Relaxed crystal structures

Ca3Ni6RuB2 (R-3m), relaxed in r2SCAN:
{"group": "R-3m", "cell": {"a": 5.101, "c": 21.537}, "sites": [["Ca", "3a", 0, 0, 0], ["Ca", "6c", 0, 0, 0.1459], ["Ni", "18h", 0.1618, 0.8382, 0.3969], ["Ru", "3b", 0, 0, 0.5], ["B", "6c", 0, 0, 0.3309]]}

CaMg7B2 (P3m1), relaxed in r2SCAN:
{"group": "P3m1", "cell": {"a": 3.226, "c": 21.81}, "sites": [["Ca", "1a", 0, 0, 0.091], ["Mg", "1b", "1/3", "2/3", 0.2276], ["Mg", "1c", "2/3", "1/3", 0.345], ["Mg", "1a", 0, 0, 0.4613], ["Mg", "1c", "2/3", "1/3", 0.5774], ["Mg", "1a", 0, 0, 0.6934], ["Mg", "1c", "2/3", "1/3", 0.8102], ["Mg", "1a", 0, 0, 0.9312], ["B", "1b", "1/3", "2/3", 0.0037], ["B", "1c", "2/3", "1/3", 0.0029]]}

CaMgGa6B2 (P3m1), relaxed in r2SCAN:
{"group": "P3m1", "cell": {"a": 3.246, "c": 18.246}, "sites": [["Ca", "1a", 0, 0, 0.1019], ["Ga", "1b", "1/3", "2/3", 0.2398], ["Ga", "1c", "2/3", "1/3", 0.3461], ["Ga", "1a", 0, 0, 0.4571], ["Ga", "1c", "2/3", "1/3", 0.5672], ["Ga", "1a", 0, 0, 0.6759], ["Ga", "1c", "2/3", "1/3", 0.7849], ["Mg", "1a", 0, 0, 0.9107], ["B", "1b", "1/3", "2/3", -0.0032], ["B", "1c", "2/3", "1/3", -0.0034]]}

CaMg7B2 (P3m1), relaxed in PBEsol:
{"group": "P3m1", "cell": {"a": 3.214, "c": 21.749}, "sites": [["Ca", "1a", 0, 0, 0.091], ["Mg", "1b", "1/3", "2/3", 0.2274], ["Mg", "1c", "2/3", "1/3", 0.3449], ["Mg", "1a", 0, 0, 0.4613], ["Mg", "1c", "2/3", "1/3", 0.5777], ["Mg", "1a", 0, 0, 0.6941], ["Mg", "1c", "2/3", "1/3", 0.811], ["Mg", "1a", 0, 0, 0.9318], ["B", "1b", "1/3", "2/3", 0.0044], ["B", "1c", "2/3", "1/3", 0.0039]]}

CaMg5B4 (P-6m2), relaxed in r2SCAN:
{"group": "P-6m2", "cell": {"a": 3.191, "c": 17.519}, "sites": [["Ca", "1a", 0, 0, 0], ["B", "2h", "1/3", "2/3", 0.1154], ["B", "2i", "2/3", "1/3", 0.1148], ["Mg", "2g", 0, 0, 0.2044], ["Mg", "2h", "1/3", "2/3", 0.3545], ["Mg", "1b", 0, 0, 0.5]]}

CaMg3B4 (P-6m2), relaxed in PBEsol:
{"group": "P-6m2", "cell": {"a": 3.165, "c": 12.475}, "sites": [["Ca", "1a", 0, 0, 0], ["B", "2h", "1/3", "2/3", 0.1603], ["B", "2i", "2/3", "1/3", 0.1597], ["Mg", "2g", 0, 0, 0.2878], ["Mg", "1d", "1/3", "2/3", 0.5]]}

CaMg4B (P-3m1), relaxed in PBEsol:
{"group": "P-3m1", "cell": {"a": 3.259, "c": 27.408}, "sites": [["B", "2d", "1/3", "2/3", 0.0001], ["Ca", "2c", 0, 0, 0.0687], ["Mg", "2d", "1/3", "2/3", 0.1771], ["Mg", "2d", "2/3", "1/3", 0.2697], ["Mg", "2d", "1/3", "2/3", 0.3619], ["Mg", "2d", "2/3", "1/3", 0.454]]}

CaMg3CdB (P-3m1), relaxed in r2SCAN:
{"group": "P-3m1", "cell": {"a": 3.278, "c": 26.841}, "sites": [["B", "2d", "1/3", "2/3", 0.0001], ["Ca", "2c", 0, 0, 0.071], ["Cd", "2d", "1/3", "2/3", 0.1738], ["Mg", "2d", "2/3", "1/3", 0.2641], ["Mg", "2d", "1/3", "2/3", 0.3584], ["Mg", "2d", "2/3", "1/3", 0.453]]}
